Relaxed structures from a DFT study of BuSH adsorbed on amorphous Si2N2O with 1.7 NH2, 3.4 OH and 3.4 NH per nm²

They can include metastable forms and reference structures, such as a clean host or a free molecule. Learned potentials proposed many of the starting structures, and made any amorphous part.

A slab (C4H34N38O18SSi35), relaxed in r2SCAN+rVV10 with the first 43 atoms held:
130
Lattice="10.922 0 0 0.0679 10.7905 0 0 0 33" pbc="T T F"
H 0.708 9.594 5
H 10.115 7.177 5.79
N 0.896 10.101 5.853
H 7.609 5.787 5.981
H 4.85 7.588 6.139
H 3.106 3.447 6.18
H 0.412 4.178 6.151
H 6.426 8.573 6.28
H 3.903 5.499 6.486
H 7.761 3.693 6.649
O 9.733 1.228 6.785
H 4.053 0.94 6.923
N 7.094 8.241 6.956
Si 10.594 10.637 6.956
N 2.712 3.195 7.079
Si 4.576 6.609 7.206
Si 7.427 6.565 7.23
Si 10.137 7.73 7.165
N 9.49 9.339 7.226
N 7.232 0.273 7.261
Si 1.631 9.395 7.302
H 3.095 9.39 7.338
N 7.762 3.068 7.436
Si 1.142 3.917 7.402
H 6.286 0.528 7.525
Si 8.35 1.5 7.583
N 0.922 7.84 7.628
Si 3.59 1.934 7.909
Si 7.85 9.495 7.861
N 6.018 6.035 8.082
N 8.939 6.819 8.06
N 0.775 10.541 8.269
N 3.588 7.161 8.469
O 0.424 2.97 8.571
N 1.164 5.246 8.554
Si 1.85 6.815 8.665
O 4.874 2.335 8.835
O 2.588 1.441 9.069
Si 8.107 3.356 9.133
N 8.503 1.684 9.304
N 9.365 4.446 9.44
Si 9.002 6.091 9.548
Si 0.161 4.258 9.594
Si 1.457 0.442 9.608
N 7.653 9.662 9.615
Si 6.164 5.467 9.73
N 6.686 3.829 9.954
Si 3.832 7.175 10.186
Si 7.767 0.54 10.261
Si 5.566 2.567 10.29
O 10.336 6.61 10.288
N 2.102 7.257 10.346
O 2.45 10.036 10.268
N 7.524 6.312 10.389
O 4.798 5.893 10.5
N 0.432 1.043 10.884
N 6.267 1.112 10.979
O 4.389 8.374 11.139
Si 1.799 8.782 11.06
N 0.13 9.111 11.064
O 4.586 3.362 11.288
N 0.419 4.02 11.322
Si 7.957 9.214 11.325
Si 10.423 7.643 11.548
N 8.797 10.732 11.543
Si 10.467 10.616 11.681
Si 0.83 2.419 11.871
Si 8.01 6.42 12.03
N 8.827 7.921 11.974
N 2.449 2.226 12.335
N 6.628 9.333 12.422
Si 5.921 0.181 12.461
Si 3.683 3.368 12.6
Si 3.971 8.984 12.646
Si 10.74 5.075 12.714
N 0.363 6.743 12.697
N 2.3 8.683 12.712
N 8.981 5.163 12.76
N 4.305 10.685 12.769
O 3.191 4.819 13.101
O 10.892 2.144 13.26
N 6.871 6.468 13.284
O 10.744 10.466 13.305
Si 3.244 1.137 13.434
O 6.592 0.986 13.728
Si 6.435 8.094 13.708
O 6.786 3.71 13.751
Si 1.37 7.672 13.769
N 4.381 2.423 13.879
N 4.754 8.21 13.947
Si 7.676 5.058 13.97
N 0.622 4.565 14.142
Si 0.332 0.879 14.234
Si 6.041 2.39 14.357
H 4.223 7.441 14.359
N 2.013 0.711 14.546
Si 2.254 5.009 14.455
H 10.774 9.078 14.539
H 0.328 3.698 14.563
N 2.361 6.68 14.765
O 0.503 8.465 14.906
O 7.301 8.432 15.054
H 2.249 0.126 15.341
H 4.688 9.721 15.434
H 3.359 3.397 15.483
H 9.531 0.925 15.642
N 8.031 5.215 15.615
H 6.956 9.154 15.599
O 10.492 0.97 15.659
O 2.827 4.171 15.724
H 2.19 6.898 15.74
H 8.478 6.068 15.922
N 6.414 2.382 16.018
H 8.366 4.413 16.128
H 6.282 3.245 16.527
H 6.136 1.592 16.584
H 2.377 8.703 16.725
S 4.887 10.195 16.691
H 4.769 7.819 16.919
H 0.484 7.158 17.338
C 4.375 8.647 17.514
H 2.876 6.379 17.667
C 2.87 8.54 17.69
C 0.93 7.044 18.329
C 2.446 7.191 18.268
H 2.519 9.35 18.338
H 4.89 8.632 18.476
H 0.643 6.068 18.723
H 0.491 7.811 18.971
H 2.876 7.074 19.268

A slab (C4H34N38O18SSi35), relaxed in r2SCAN+rVV10 with the first 43 atoms held:
130
Lattice="10.922 0 0 0.0679 10.7905 0 0 0 33" pbc="T T F"
H 0.708 9.594 5
H 10.115 7.177 5.79
N 0.896 10.101 5.853
H 7.609 5.787 5.981
H 4.85 7.588 6.139
H 3.106 3.447 6.18
H 0.412 4.178 6.151
H 6.426 8.573 6.28
H 3.903 5.499 6.486
H 7.761 3.693 6.649
O 9.733 1.228 6.785
H 4.053 0.94 6.923
N 7.094 8.241 6.956
Si 10.594 10.637 6.956
N 2.712 3.195 7.079
Si 4.576 6.609 7.206
Si 7.427 6.565 7.23
Si 10.137 7.73 7.165
N 9.49 9.339 7.226
N 7.232 0.273 7.261
Si 1.631 9.395 7.302
H 3.095 9.39 7.338
N 7.762 3.068 7.436
Si 1.142 3.917 7.402
H 6.286 0.528 7.525
Si 8.35 1.5 7.583
N 0.922 7.84 7.628
Si 3.59 1.934 7.909
Si 7.85 9.495 7.861
N 6.018 6.035 8.082
N 8.939 6.819 8.06
N 0.775 10.541 8.269
N 3.588 7.161 8.469
O 0.424 2.97 8.571
N 1.164 5.246 8.554
Si 1.85 6.815 8.665
O 4.874 2.335 8.835
O 2.588 1.441 9.069
Si 8.107 3.356 9.133
N 8.503 1.684 9.304
N 9.365 4.446 9.44
Si 9.002 6.091 9.548
Si 0.161 4.258 9.594
Si 1.457 0.441 9.608
N 7.653 9.658 9.615
Si 6.161 5.466 9.728
N 6.686 3.828 9.954
Si 3.833 7.179 10.188
Si 7.766 0.537 10.256
Si 5.567 2.564 10.29
O 10.335 6.607 10.293
N 2.102 7.256 10.347
O 2.448 10.035 10.271
N 7.522 6.309 10.386
O 4.796 5.894 10.499
N 0.43 1.042 10.883
N 6.264 1.106 10.965
O 4.388 8.379 11.14
Si 1.8 8.78 11.065
N 0.13 9.108 11.07
O 4.602 3.36 11.305
N 0.42 4.019 11.322
Si 7.958 9.215 11.329
N 8.799 10.732 11.539
Si 10.419 7.641 11.553
Si 10.467 10.616 11.682
Si 0.832 2.416 11.868
Si 7.997 6.414 12.028
N 8.82 7.915 11.976
N 2.451 2.226 12.327
N 6.634 9.345 12.431
Si 5.923 0.193 12.459
Si 3.681 3.369 12.605
Si 10.744 5.072 12.706
N 0.361 6.741 12.702
N 2.304 8.681 12.717
Si 3.978 8.989 12.654
N 8.979 5.156 12.756
N 4.309 10.693 12.774
O 3.176 4.818 13.103
O 10.89 2.146 13.256
N 6.861 6.452 13.282
O 10.739 10.467 13.306
Si 3.236 1.137 13.438
O 6.608 1.038 13.688
Si 6.445 8.099 13.703
Si 1.371 7.675 13.775
N 4.361 2.43 13.898
O 6.729 3.767 13.932
N 4.767 8.208 13.942
Si 7.71 5.063 13.986
Si 0.326 0.882 14.236
N 0.602 4.572 14.153
Si 6.01 2.374 14.406
H 4.235 7.441 14.352
N 2.002 0.718 14.543
H 0.327 3.682 14.539
Si 2.243 5.008 14.459
H 10.794 9.098 14.539
N 2.353 6.676 14.776
O 0.495 8.459 14.91
O 7.32 8.519 15.02
H 2.263 0.173 15.363
H 3.316 3.366 15.46
H 7.718 7.778 15.492
H 9.523 0.889 15.646
N 8.29 5.3 15.567
O 10.481 0.972 15.658
O 2.81 4.153 15.719
H 9.262 5.564 15.663
H 2.185 6.905 15.75
H 4.686 9.682 15.697
N 6.325 2.187 16.069
H 8.034 4.632 16.28
H 6.235 1.257 16.459
H 4.989 7.412 16.5
H 5.96 2.862 16.724
H 5.366 5.002 16.86
S 4.317 10.259 16.866
H 2.776 8.439 17.165
C 4.734 7.582 17.55
C 3.724 8.713 17.633
H 3.259 6.013 17.705
C 5.198 5.136 17.933
H 5.664 7.889 18.04
C 4.22 6.281 18.156
H 4.811 4.199 18.339
H 6.163 5.341 18.402
H 3.506 8.975 18.67
H 4.035 6.417 19.227

A slab (C4H34N38O18SSi35), relaxed in r2SCAN+rVV10 with the first 43 atoms held:
130
Lattice="10.922 0 0 0.0679 10.7905 0 0 0 33" pbc="T T F"
H 0.708 9.594 5
H 10.115 7.177 5.79
N 0.896 10.101 5.853
H 7.609 5.787 5.981
H 4.85 7.588 6.139
H 3.106 3.447 6.18
H 0.412 4.178 6.151
H 6.426 8.573 6.28
H 3.903 5.499 6.486
H 7.761 3.693 6.649
O 9.733 1.228 6.785
H 4.053 0.94 6.923
N 7.094 8.241 6.956
Si 10.594 10.637 6.956
N 2.712 3.195 7.079
Si 4.576 6.609 7.206
Si 7.427 6.565 7.23
Si 10.137 7.73 7.165
N 9.49 9.339 7.226
N 7.232 0.273 7.261
Si 1.631 9.395 7.302
H 3.095 9.39 7.338
N 7.762 3.068 7.436
Si 1.142 3.917 7.402
H 6.286 0.528 7.525
Si 8.35 1.5 7.583
N 0.922 7.84 7.628
Si 3.59 1.934 7.909
Si 7.85 9.495 7.861
N 6.018 6.035 8.082
N 8.939 6.819 8.06
N 0.775 10.541 8.269
N 3.588 7.161 8.469
O 0.424 2.97 8.571
N 1.164 5.246 8.554
Si 1.85 6.815 8.665
O 4.874 2.335 8.835
O 2.588 1.441 9.069
Si 8.107 3.356 9.133
N 8.503 1.684 9.304
N 9.365 4.446 9.44
Si 9.002 6.091 9.548
Si 0.161 4.258 9.594
Si 1.457 0.441 9.608
N 7.653 9.656 9.613
Si 6.16 5.465 9.728
N 6.686 3.828 9.954
Si 3.834 7.178 10.187
Si 7.766 0.536 10.253
Si 5.568 2.563 10.29
O 10.335 6.605 10.294
N 2.102 7.254 10.347
O 2.447 10.033 10.268
N 7.522 6.307 10.383
O 4.795 5.891 10.498
N 0.435 1.042 10.889
N 6.265 1.105 10.96
O 4.389 8.381 11.134
Si 1.801 8.779 11.064
N 0.13 9.107 11.071
O 4.604 3.355 11.311
N 0.417 4.018 11.327
Si 7.956 9.215 11.328
N 8.799 10.731 11.535
Si 10.417 7.641 11.553
Si 10.466 10.614 11.681
Si 0.835 2.417 11.874
Si 7.991 6.412 12.025
N 8.817 7.913 11.975
N 2.453 2.234 12.345
N 6.633 9.347 12.429
Si 5.925 0.194 12.455
Si 3.689 3.371 12.616
Si 3.982 8.991 12.648
Si 10.74 5.074 12.712
N 0.358 6.742 12.704
N 2.307 8.681 12.714
N 8.976 5.161 12.77
N 4.31 10.697 12.758
O 3.182 4.822 13.11
O 10.905 2.144 13.27
N 6.839 6.45 13.261
O 10.728 10.465 13.306
Si 3.246 1.133 13.435
O 6.606 1.045 13.68
Si 6.438 8.097 13.702
Si 1.371 7.676 13.771
N 4.365 2.429 13.91
O 6.731 3.781 13.947
N 4.765 8.219 13.938
Si 7.7 5.086 13.994
Si 0.33 0.87 14.236
N 0.602 4.572 14.16
Si 6.023 2.379 14.413
H 4.229 7.46 14.352
N 2.014 0.67 14.531
H 0.338 3.671 14.528
Si 2.243 5.011 14.462
H 10.781 9.091 14.532
N 2.345 6.678 14.781
O 0.503 8.473 14.904
O 7.329 8.466 15.024
H 2.282 10.741 15.218
H 3.376 3.399 15.432
H 7.828 7.712 15.371
N 8.293 5.416 15.555
H 9.54 0.919 15.663
O 10.502 0.959 15.665
O 2.825 4.151 15.716
H 9.296 5.465 15.673
H 2.161 6.907 15.752
N 6.355 2.202 16.065
H 4.842 6.637 16.145
H 3.29 8.74 16.201
H 7.842 5.01 16.364
H 6.199 1.318 16.523
H 5.568 9.606 16.589
H 6.229 2.98 16.697
H 4.317 0.103 16.849
C 5.08 6.822 17.193
H 6.017 7.379 17.221
C 3.606 8.915 17.233
C 4.743 9.931 17.227
H 4.316 4.607 17.591
H 2.742 9.333 17.759
H 3.068 6.938 17.918
C 3.957 7.578 17.891
S 5.455 5.216 17.974
H 5.129 10.098 18.236
H 4.238 7.742 18.936

A slab (C4H34N38O18SSi35), relaxed in r2SCAN+rVV10 with the first 43 atoms held:
130
Lattice="10.922 0 0 0.0679 10.7905 0 0 0 33" pbc="T T F"
H 0.708 9.594 5
H 10.115 7.177 5.79
N 0.896 10.101 5.853
H 7.609 5.787 5.981
H 4.85 7.588 6.139
H 3.106 3.447 6.18
H 0.412 4.178 6.151
H 6.426 8.573 6.28
H 3.903 5.499 6.486
H 7.761 3.693 6.649
O 9.733 1.228 6.785
H 4.053 0.94 6.923
N 7.094 8.241 6.956
Si 10.594 10.637 6.956
N 2.712 3.195 7.079
Si 4.576 6.609 7.206
Si 7.427 6.565 7.23
Si 10.137 7.73 7.165
N 9.49 9.339 7.226
N 7.232 0.273 7.261
Si 1.631 9.395 7.302
H 3.095 9.39 7.338
N 7.762 3.068 7.436
Si 1.142 3.917 7.402
H 6.286 0.528 7.525
Si 8.35 1.5 7.583
N 0.922 7.84 7.628
Si 3.59 1.934 7.909
Si 7.85 9.495 7.861
N 6.018 6.035 8.082
N 8.939 6.819 8.06
N 0.775 10.541 8.269
N 3.588 7.161 8.469
O 0.424 2.97 8.571
N 1.164 5.246 8.554
Si 1.85 6.815 8.665
O 4.874 2.335 8.835
O 2.588 1.441 9.069
Si 8.107 3.356 9.133
N 8.503 1.684 9.304
N 9.365 4.446 9.44
Si 9.002 6.091 9.548
Si 0.161 4.258 9.594
Si 1.457 0.441 9.608
N 7.654 9.655 9.613
Si 6.161 5.465 9.728
N 6.686 3.828 9.954
Si 3.833 7.177 10.187
Si 7.766 0.535 10.252
Si 5.568 2.563 10.289
O 10.335 6.605 10.296
N 2.102 7.254 10.347
O 2.447 10.034 10.268
N 7.523 6.306 10.386
O 4.795 5.891 10.498
N 0.434 1.042 10.888
N 6.264 1.103 10.957
O 4.388 8.38 11.135
Si 1.802 8.779 11.064
N 0.131 9.106 11.071
O 4.605 3.357 11.309
N 0.417 4.019 11.326
Si 7.956 9.213 11.327
N 8.799 10.73 11.535
Si 10.418 7.641 11.555
Si 10.466 10.614 11.68
Si 0.834 2.417 11.872
Si 7.993 6.41 12.029
N 8.818 7.912 11.976
N 2.452 2.234 12.337
N 6.632 9.345 12.425
Si 5.923 0.193 12.451
Si 3.687 3.373 12.611
Si 10.742 5.074 12.713
N 0.36 6.744 12.707
N 2.308 8.682 12.715
Si 3.983 8.988 12.651
N 8.977 5.157 12.773
N 4.309 10.695 12.759
O 3.181 4.824 13.106
O 10.903 2.146 13.268
N 6.846 6.449 13.27
O 10.729 10.467 13.306
Si 3.245 1.134 13.429
O 6.606 1.046 13.672
Si 6.442 8.1 13.701
Si 1.374 7.678 13.774
N 4.363 2.43 13.904
N 4.769 8.212 13.938
O 6.733 3.777 13.968
Si 7.705 5.082 14.002
Si 0.33 0.873 14.235
N 0.606 4.575 14.161
Si 6.018 2.372 14.415
H 4.235 7.462 14.371
N 2.014 0.68 14.528
H 0.342 3.676 14.535
Si 2.247 5.016 14.46
H 10.786 9.094 14.535
N 2.352 6.683 14.783
O 0.506 8.475 14.908
O 7.334 8.492 15.015
H 2.288 10.78 15.242
H 3.365 3.386 15.417
H 7.816 7.743 15.394
N 8.299 5.395 15.564
H 9.542 0.909 15.664
O 10.503 0.96 15.664
O 2.828 4.146 15.708
H 9.3 5.486 15.677
H 2.175 6.918 15.754
N 6.325 2.159 16.068
H 5.515 6.806 16.282
H 4.626 9.142 16.298
H 7.874 4.944 16.363
H 6.19 1.256 16.494
H 6.189 2.915 16.726
H 2.328 9.55 17.234
H 4.281 4.755 17.311
H 3.259 0.212 17.396
C 5.475 6.82 17.371
C 4.456 9.137 17.379
H 3.385 7.267 17.516
H 6.437 7.203 17.719
C 3.22 9.963 17.716
H 5.346 9.588 17.832
C 4.333 7.693 17.863
S 5.401 5.101 17.978
H 3.027 9.973 18.792
H 4.292 7.662 18.956
